Relaxed structures from a DFT study of one Re atom on free-standing pristine monolayer 1H-TaS2

They can include metastable forms and reference structures, such as a clean host or a free molecule. Learned potentials proposed many of the starting structures, and made any amorphous part.

A slab (ReS32Ta16, net moment 2 μB), relaxed in rev-vdW-DF2:
49
Lattice="13.3021 0 0 -6.6511 11.52 0 0 0 17" pbc="T T F"
S 1.971 0.781 6.787
S 11.332 0.786 6.799
S -0.004 4.193 6.799
S 5.035 0.963 7.013
S 8.262 0.962 7.015
S 3.341 3.848 6.97
S 6.645 3.859 6.984
S 9.954 3.853 6.97
S 5 6.713 6.979
S 8.294 6.715 6.984
S -1.69 6.764 7.015
S 1.684 6.763 7.017
S -3.305 9.558 7.013
S -0.008 9.604 7.022
S 3.299 9.56 7.017
S 6.652 9.583 6.97
Ta 0.004 1.918 7.297
Ta 3.363 1.947 8.542
Ta 9.925 1.957 8.54
Ta -1.72 4.825 8.54
Ta 1.717 4.816 8.542
Ta -4.993 10.513 8.542
Ta 5.002 10.505 8.543
Ta 6.647 1.993 8.578
Ta 5.009 4.823 8.568
Ta 8.285 4.816 8.568
Ta -3.391 7.647 8.578
Ta 3.387 7.644 8.578
Ta 0.004 7.671 8.577
Ta 6.642 7.65 8.568
Ta -1.675 10.567 8.577
Ta 1.672 10.561 8.577
Re 0.004 1.917 9.669
S 5.007 0.967 10.128
S 8.291 0.967 10.125
S 3.327 3.839 10.128
S 9.968 3.844 10.127
S -1.68 6.736 10.125
S 1.675 6.737 10.125
S -3.323 9.58 10.128
S -0.008 9.604 10.135
S 3.316 9.58 10.125
S 6.652 9.598 10.129
S 1.9 0.823 10.213
S 11.403 0.829 10.2
S 6.646 3.864 10.158
S -0.004 4.11 10.2
S 5.005 6.71 10.163
S 8.29 6.712 10.158

A slab (ReS32Ta16, net moment 2 μB), relaxed in rev-vdW-DF2:
49
Lattice="13.3021 0 0 -6.6511 11.52 0 0 0 17" pbc="T T F"
S 6.63 3.825 6.721
S 3.307 9.597 6.741
S 8.304 0.948 6.795
S 4.951 0.954 6.815
S -0.029 3.817 6.831
S 3.303 3.807 6.801
S 9.991 3.874 6.796
S -1.638 6.719 6.819
S 1.677 6.7 6.816
S 4.971 6.7 6.765
S 8.351 6.72 6.782
S -3.333 9.605 6.817
S 0.004 9.616 6.811
S 6.729 9.556 6.833
S 1.606 0.935 6.894
S 11.611 0.991 6.998
Ta 6.637 1.967 8.334
Ta 5.019 4.768 8.324
Ta 8.246 4.774 8.319
Ta 6.651 7.592 8.345
Ta 3.358 7.715 8.344
Ta 5.066 10.465 8.269
Ta 3.298 1.913 8.39
Ta 9.847 2.024 8.402
Ta -1.642 4.794 8.385
Ta 1.672 4.767 8.377
Ta -3.312 7.697 8.367
Ta 0.015 7.697 8.372
Ta 1.713 10.548 8.359
Ta -1.665 10.557 8.379
Ta 0.051 1.968 8.493
Ta -4.896 10.534 8.465
S 5.01 0.967 9.915
S 8.239 0.95 9.924
S 6.633 3.842 9.93
S 3.35 3.856 9.923
S 9.915 3.962 9.937
S -1.637 6.73 9.931
S 1.702 6.73 9.907
S 4.959 6.666 9.9
S 8.348 6.669 9.899
S 0.035 9.619 9.928
S 3.39 9.63 9.921
S 0.021 3.903 9.998
S -3.268 9.568 9.988
S 6.798 9.286 10.071
S 1.807 0.957 10.182
S 11.336 1.393 10.228
Re 6.35 11.492 10.279

A slab (ReS32Ta16, net moment 2 μB), relaxed in rev-vdW-DF2:
49
Lattice="13.3021 0 0 -6.6511 11.52 0 0 0 17" pbc="T T F"
S 9.92 3.847 6.721
S 6.599 9.617 6.743
S 8.243 0.974 6.813
S 11.596 0.968 6.795
S 3.263 3.837 6.832
S 6.594 3.827 6.801
S -0.02 3.893 6.796
S -1.66 6.739 6.783
S 1.653 6.738 6.818
S 4.967 6.72 6.815
S 8.263 6.721 6.766
S -3.282 9.576 6.836
S -0.042 9.624 6.816
S 3.296 9.636 6.81
S 4.899 0.955 6.896
S 1.601 1.011 6.997
Ta 9.928 1.988 8.333
Ta -1.765 4.793 8.319
Ta 8.309 4.788 8.324
Ta -3.36 7.612 8.346
Ta 6.649 7.733 8.344
Ta -4.945 10.487 8.274
Ta 6.592 1.932 8.389
Ta -0.163 2.043 8.402
Ta 1.648 4.812 8.384
Ta 4.964 4.788 8.378
Ta -0.02 7.717 8.367
Ta 3.305 7.717 8.371
Ta 1.627 10.576 8.378
Ta 5.005 10.569 8.358
Ta 3.343 1.988 8.494
Ta -1.603 10.552 8.465
S 8.303 0.986 9.914
S 11.53 0.971 9.924
S 6.64 3.876 9.923
S 9.923 3.862 9.93
S -0.096 3.981 9.936
S -1.661 6.688 9.899
S 1.655 6.749 9.93
S 8.25 6.686 9.9
S 4.992 6.751 9.907
S 3.327 9.639 9.927
S 6.68 9.649 9.921
S 3.313 3.923 9.998
S 0.025 9.587 9.988
S -3.212 9.306 10.074
S 5.101 0.976 10.181
S 1.326 1.41 10.228
Re -3.657 11.512 10.279

A slab (ReS32Ta16, net moment 2 μB), relaxed in rev-vdW-DF2:
49
Lattice="13.3021 0 0 -6.6511 11.52 0 0 0 17" pbc="T T F"
S -0.751 4.201 6.131
S 9.782 3.67 7.234
S -1.649 6.895 7.246
S 1.644 1.047 7.329
S 8.256 6.691 7.347
S 11.667 0.838 7.419
S 8.276 0.894 7.426
S 6.635 9.528 7.444
S -3.378 9.618 7.403
S -0.022 9.586 7.435
S 4.908 0.978 7.454
Ta 0.884 3.425 7.473
S 6.583 3.777 7.454
S 4.962 6.657 7.483
S 3.309 9.517 7.519
S 3.277 3.826 7.6
S 1.625 6.537 7.619
Ta -1.782 4.809 8.473
Ta 10.022 1.835 8.913
Ta 8.309 4.775 8.908
Ta -3.376 7.629 8.88
Ta 6.614 1.832 9.015
Ta 6.648 7.612 8.996
Ta -0.016 7.686 8.982
Ta 1.627 10.535 9.028
Ta 5.016 10.514 9.049
Ta -5.039 10.588 8.974
Ta -1.706 10.573 8.981
Re -0.015 1.517 9.055
Ta 3.269 1.807 9.105
Ta 5.032 4.774 9.094
Ta 3.36 7.594 9.096
Ta 2.053 4.925 9.563
S -0.026 3.775 9.788
S 10.095 3.832 10.322
S -1.677 6.546 10.339
S 8.356 0.958 10.542
S 8.36 6.658 10.509
S -3.36 9.519 10.485
S 4.975 0.894 10.612
S 11.581 0.91 10.604
S 6.747 3.784 10.559
S 5.048 6.692 10.644
S 6.688 9.517 10.566
S -0.062 9.57 10.557
S 3.325 9.576 10.588
S 1.616 0.858 10.673
S 1.591 6.889 10.784
S 3.51 3.667 10.869

A slab (ReS32Ta16, net moment 2 μB), relaxed in rev-vdW-DF2:
49
Lattice="13.3021 0 0 -6.6511 11.52 0 0 0 17" pbc="T T F"
S -0.002 4.071 6.814
S -3.127 9.486 6.815
S 3.125 9.485 6.814
S 1.607 0.93 6.94
S 11.694 0.927 6.937
S 4.981 0.991 6.92
S 8.318 0.99 6.922
S 3.344 3.824 6.92
S 6.648 3.841 6.936
S 9.952 3.822 6.922
S -1.647 6.731 6.918
S 1.642 6.732 6.919
S 5.011 6.711 6.919
S 8.283 6.712 6.92
S 0 9.581 6.918
S 6.65 9.663 6.94
Re -0.001 0.001 8.5
Ta 3.267 1.888 8.5
Ta 6.645 1.923 8.5
Ta 10.036 1.887 8.5
Ta -0.005 2.491 8.5
Ta -1.788 4.844 8.5
Ta 1.783 4.844 8.5
Ta 4.988 4.801 8.5
Ta 8.308 4.804 8.5
Ta -3.352 7.551 8.5
Ta 3.347 7.554 8.5
Ta -0.003 7.682 8.5
Ta 6.647 7.747 8.5
Ta -4.494 10.276 8.5
Ta 4.492 10.276 8.5
Ta -1.563 10.648 8.5
Ta 1.563 10.647 8.5
S 1.607 0.929 10.06
S 11.694 0.928 10.063
S 4.981 0.991 10.08
S 8.319 0.99 10.078
S 3.344 3.824 10.08
S 6.648 3.841 10.064
S 9.952 3.822 10.078
S -1.647 6.73 10.082
S 1.642 6.731 10.081
S 5.011 6.711 10.081
S 8.283 6.712 10.08
S 0 9.581 10.082
S 6.65 9.663 10.06
S -0.002 4.071 10.186
S -3.127 9.486 10.186
S 3.125 9.485 10.186

A slab (ReS32Ta16, net moment 2 μB), relaxed in rev-vdW-DF2:
49
Lattice="13.3021 0 0 -6.6511 11.52 0 0 0 17" pbc="T T F"
S 11.313 0.771 6.716
S 0 4.217 6.716
S 1.912 0.816 6.777
S 5.011 0.979 7.003
S 8.261 0.98 7.02
S 9.962 3.848 6.986
S 3.31 3.854 6.986
S 6.637 3.865 6.99
S 4.981 6.724 6.995
S 8.285 6.719 6.99
S -1.706 6.755 7.02
S 1.682 6.763 6.995
S -3.331 9.571 7.003
S -0.029 9.616 7.034
S 3.297 9.561 6.995
S 6.631 9.607 6.986
Ta -0.065 1.957 7.288
Ta 3.323 1.93 8.537
Ta 9.988 1.905 8.534
Ta -1.644 4.796 8.534
Ta 1.633 4.84 8.535
Ta -4.999 10.556 8.537
Ta 4.938 10.565 8.535
Ta 6.627 1.98 8.575
Ta 4.991 4.818 8.564
Ta 8.295 4.81 8.563
Ta -3.39 7.67 8.575
Ta 0.011 7.655 8.567
Ta 3.336 7.673 8.573
Ta 6.636 7.668 8.564
Ta -1.716 10.591 8.57
Ta 1.689 10.562 8.567
Re -0.076 1.964 9.663
S 4.982 0.983 10.128
S 8.292 0.983 10.106
S 3.294 3.846 10.103
S 9.984 3.835 10.099
S 6.638 3.87 10.146
S -1.694 6.727 10.106
S 1.671 6.737 10.132
S 4.984 6.722 10.139
S 8.281 6.716 10.146
S -3.349 9.593 10.128
S -0.027 9.615 10.107
S 3.315 9.584 10.132
S 6.63 9.624 10.103
S 1.832 0.862 10.216
S 11.388 0.805 10.284
S 0.008 4.135 10.284

A slab (ReS32Ta16, net moment 2 μB), relaxed in rev-vdW-DF2:
49
Lattice="13.3021 0 0 -6.6511 11.52 0 0 0 17" pbc="T T F"
S -1.67 6.737 6.741
S 4.989 6.745 6.721
S 5.001 0.939 6.819
S 1.655 0.964 6.816
S 8.32 0.996 6.831
S 0.078 3.794 6.833
S 3.345 3.808 6.782
S 6.63 3.81 6.797
S 1.67 6.744 6.765
S 8.319 6.733 6.795
S -3.338 9.588 6.81
S 0.023 9.599 6.814
S 3.343 9.636 6.801
S 6.637 9.634 6.814
S 11.633 1.021 6.895
S 9.936 3.849 6.999
Ta -1.541 4.78 8.27
Ta 1.74 4.843 8.345
Ta 4.978 4.872 8.319
Ta -0.014 7.636 8.342
Ta 3.367 7.67 8.324
Ta 6.602 7.668 8.333
Ta 3.317 1.899 8.367
Ta 6.667 1.905 8.384
Ta 8.16 4.859 8.404
Ta -3.292 7.642 8.358
Ta -1.671 10.539 8.371
Ta -4.988 10.563 8.378
Ta 1.695 10.567 8.377
Ta 4.982 10.587 8.389
Ta 0.07 1.853 8.464
Ta 9.961 1.851 8.495
S 4.992 0.932 9.93
S 3.388 3.835 9.899
S 6.515 3.831 9.937
S -1.657 6.65 9.92
S 4.976 6.735 9.93
S 1.694 6.772 9.899
S 8.283 6.789 9.925
S -3.325 9.56 9.927
S 0.009 9.561 9.907
S 3.323 9.571 9.922
S 6.656 9.576 9.915
S 1.719 0.925 9.988
S 8.27 0.909 9.997
S 0.346 3.869 10.072
S 11.716 0.836 10.183
S 9.451 3.887 10.231
Re -1.789 3.153 10.279

A slab (ReS32Ta16, net moment 2 μB), relaxed in rev-vdW-DF2:
49
Lattice="13.3021 0 0 -6.6511 11.52 0 0 0 17" pbc="T T F"
S 8.024 0.795 6.798
S 11.965 0.791 6.785
S 9.99 4.201 6.798
S 1.725 0.972 7.013
S 4.954 0.971 7.014
S 0.031 3.857 6.97
S 3.337 3.868 6.985
S 6.646 3.862 6.969
S 1.692 6.722 6.98
S 4.986 6.724 6.985
S -1.625 6.771 7.017
S 8.303 6.773 7.014
S -3.316 9.614 7.023
S -0.01 9.569 7.017
S 3.344 9.593 6.969
S 6.688 9.567 7.012
Ta 9.998 1.926 7.297
Ta 0.054 1.955 8.541
Ta 6.617 1.965 8.54
Ta -1.593 4.824 8.542
Ta 8.275 4.835 8.54
Ta 1.694 10.515 8.542
Ta 5.002 10.523 8.541
Ta 3.338 2.001 8.578
Ta 1.698 4.831 8.567
Ta 4.979 4.825 8.567
Ta -3.306 7.68 8.577
Ta 0.078 7.653 8.578
Ta 3.333 7.661 8.567
Ta 6.603 7.657 8.578
Ta -4.985 10.576 8.577
Ta -1.637 10.572 8.577
Re 9.998 1.926 9.669
S 1.697 0.977 10.128
S 4.983 0.976 10.125
S 0.017 3.848 10.128
S 6.661 3.853 10.126
S -1.634 6.746 10.124
S 8.313 6.745 10.125
S -3.317 9.614 10.134
S 0.008 9.589 10.124
S 3.344 9.608 10.128
S 6.67 9.589 10.128
S 8.095 0.838 10.2
S 11.894 0.832 10.215
S 3.337 3.873 10.156
S 9.989 4.118 10.201
S 1.697 6.719 10.162
S 4.981 6.721 10.157

A slab (ReS32Ta16, net moment 2 μB), relaxed in rev-vdW-DF2:
49
Lattice="13.3021 0 0 -6.6511 11.52 0 0 0 17" pbc="T T F"
S 9.976 4.249 6.39
S 8.145 0.747 6.516
S 6.474 3.867 6.643
S 8.26 6.885 6.73
S 4.956 0.95 6.808
S -1.613 6.766 6.8
S 4.876 6.756 6.847
S -3.306 9.646 6.849
S 1.668 0.912 6.911
S 0.004 3.716 6.881
S 3.22 3.872 6.879
S 0.049 9.542 6.864
S 1.67 6.673 6.952
S 3.393 9.662 6.997
S 6.601 9.67 6.976
S 11.588 0.998 7.51
Ta 9.478 2.35 7.569
Ta 8.106 4.873 8.152
Ta 6.671 1.997 8.253
Ta -1.652 4.837 8.316
Ta -3.302 7.665 8.34
Ta 3.386 1.951 8.422
Ta 4.957 4.805 8.37
Ta 6.596 7.644 8.389
Ta -1.593 10.561 8.394
Ta 1.675 10.58 8.421
Ta 1.558 4.714 8.495
Ta 0 7.658 8.46
Ta 3.338 7.669 8.514
Ta -4.936 10.519 8.467
Ta 0.234 1.916 8.617
Ta 5.021 10.433 8.769
Re 11.023 2.139 9.605
S 8.638 1.13 9.727
S 9.802 4.078 9.738
S 5.128 0.981 9.915
S 6.645 3.846 9.857
S -1.706 6.695 9.94
S 8.313 6.682 9.855
S 3.323 3.849 9.995
S 1.628 6.659 10.037
S 4.978 6.669 9.999
S -3.235 9.562 9.957
S 0.053 9.608 9.989
S 1.889 0.913 10.075
S 6.826 9.407 10.08
S 3.218 9.59 10.139
S -0.382 3.714 10.197
S 12.189 0.444 10.61

A slab (ReS32Ta16, net moment 2 μB), relaxed in rev-vdW-DF2:
49
Lattice="13.3021 0 0 -6.6511 11.52 0 0 0 17" pbc="T T F"
S 3.263 4.093 6.126
S 5.1 0.811 6.211
S -0.116 3.848 6.33
S 11.562 0.943 6.401
S 8.293 0.973 6.417
S 6.658 3.904 6.363
S 9.923 3.92 6.44
S 1.595 6.745 6.392
S 4.985 6.832 6.445
S -0.058 9.562 6.442
S -1.752 6.732 6.52
S 8.283 6.794 6.497
S 3.34 9.646 6.463
S -3.484 9.681 6.663
S 6.701 9.714 6.678
S 1.591 0.977 7.219
Ta 3.635 2.198 7.423
Ta 6.59 1.986 7.913
Ta 1.53 4.81 7.896
Ta 4.987 4.848 7.907
Ta 9.944 1.976 7.957
Re -0.361 2.106 7.958
Ta -1.652 4.744 8.032
Ta 8.249 4.831 8.011
Ta -0.01 7.636 8.024
Ta 3.232 7.698 7.987
Ta -1.66 10.54 8.021
Ta 1.613 10.546 7.978
Ta -3.395 7.666 8.122
Ta 6.625 7.699 8.094
Ta 4.937 10.648 8.09
Ta -5.042 10.45 8.53
S 4.797 1.022 9.38
S 3.289 3.809 9.392
S 8.233 0.99 9.49
Ta 1.749 1.938 9.529
S 6.582 3.85 9.521
S 1.637 6.645 9.548
S 4.898 6.695 9.545
S 11.539 1.049 9.59
S 9.906 3.869 9.562
S -1.677 6.67 9.602
S -0.026 9.591 9.575
S 3.245 9.608 9.576
S 0.067 3.78 9.68
S 8.257 6.691 9.653
S -3.171 9.529 9.759
S 6.403 9.521 9.772
S 1.599 0.138 10.874

A slab (ReS32Ta16, net moment 2 μB), relaxed in rev-vdW-DF2:
49
Lattice="13.3021 0 0 -6.6511 11.52 0 0 0 17" pbc="T T F"
S 11.64 1.115 6.246
S 1.696 1.113 6.25
S -3.185 9.477 6.301
S 3.219 9.476 6.3
S 5.033 1.064 6.373
S 8.298 1.07 6.374
S 0.018 3.87 6.414
S -1.672 6.694 6.438
S 1.706 6.69 6.434
S 0.019 9.578 6.357
S 3.392 3.901 6.493
S 6.666 3.929 6.538
S 9.938 3.904 6.498
S 5.107 6.8 6.682
S 8.229 6.805 6.682
S 6.67 9.605 7.129
Ta -4.609 10.797 7.7
Ta 4.645 10.8 7.695
Ta 0.016 1.946 7.938
Ta -1.594 10.632 7.885
Ta 1.633 10.641 7.882
Ta 3.369 1.911 7.971
Ta 6.658 1.923 8.014
Ta 9.971 1.907 7.97
Ta -1.62 4.772 8.018
Ta 1.661 4.779 8.02
Ta 0.025 7.632 7.955
Ta -3.252 7.67 8.047
Ta 3.291 7.67 8.046
Ta 5.008 4.804 8.137
Ta 8.319 4.81 8.138
Ta 6.668 7.623 8.507
Re 6.665 10.577 9.36
S 4.995 0.96 9.542
S 8.337 0.964 9.538
S 0.02 9.611 9.455
S -3.245 9.656 9.464
S 3.283 9.653 9.459
S 1.57 0.89 9.592
S 11.759 0.892 9.588
S 0.018 3.792 9.566
S 3.292 3.786 9.602
S 10.039 3.789 9.598
S -1.596 6.709 9.579
S 1.631 6.71 9.583
S 6.666 3.806 9.664
S 4.806 6.679 9.766
S 8.529 6.681 9.769
S 6.664 8.891 10.754

A slab (ReS32Ta16, net moment 2 μB), relaxed in rev-vdW-DF2:
49
Lattice="13.3021 0 0 -6.6511 11.52 0 0 0 17" pbc="T T F"
S 0.008 3.995 6.249
S 9.952 4 6.246
S 1.776 0.84 6.3
S 8.181 0.84 6.299
S 4.982 0.941 6.356
S 3.343 3.948 6.375
S 6.607 3.953 6.37
S -1.672 6.754 6.414
S -3.361 9.577 6.435
S 0.017 9.575 6.437
S 1.704 6.785 6.495
S 4.976 6.812 6.538
S 8.249 6.787 6.495
S 3.418 9.684 6.682
S 6.539 9.687 6.681
S 11.63 0.966 7.131
Ta 0.352 2.159 7.7
Ta 9.607 2.166 7.694
Ta 3.369 1.994 7.884
Ta 6.597 2.006 7.881
Ta -1.67 4.829 7.938
Ta 1.677 4.795 7.972
Ta 4.972 4.806 8.013
Ta 8.278 4.792 7.967
Ta -3.312 7.658 8.018
Ta -0.03 7.66 8.02
Ta -1.671 10.515 7.954
Ta -4.94 10.552 8.045
Ta 1.603 10.555 8.046
Ta 3.323 7.688 8.139
Ta 6.631 7.692 8.137
Ta 4.979 10.504 8.507
Re 11.627 1.941 9.36
S 1.716 1.018 9.462
S 4.983 0.974 9.454
S 8.245 1.017 9.46
S 3.305 3.844 9.54
S 6.648 3.846 9.539
S -0.118 3.773 9.592
S 10.071 3.776 9.588
S -1.673 6.676 9.565
S 1.604 6.671 9.602
S 8.351 6.671 9.597
S -3.286 9.594 9.581
S -0.058 9.594 9.58
S 4.978 6.688 9.664
S 3.117 9.563 9.767
S 6.84 9.563 9.768
S 11.629 0.256 10.754
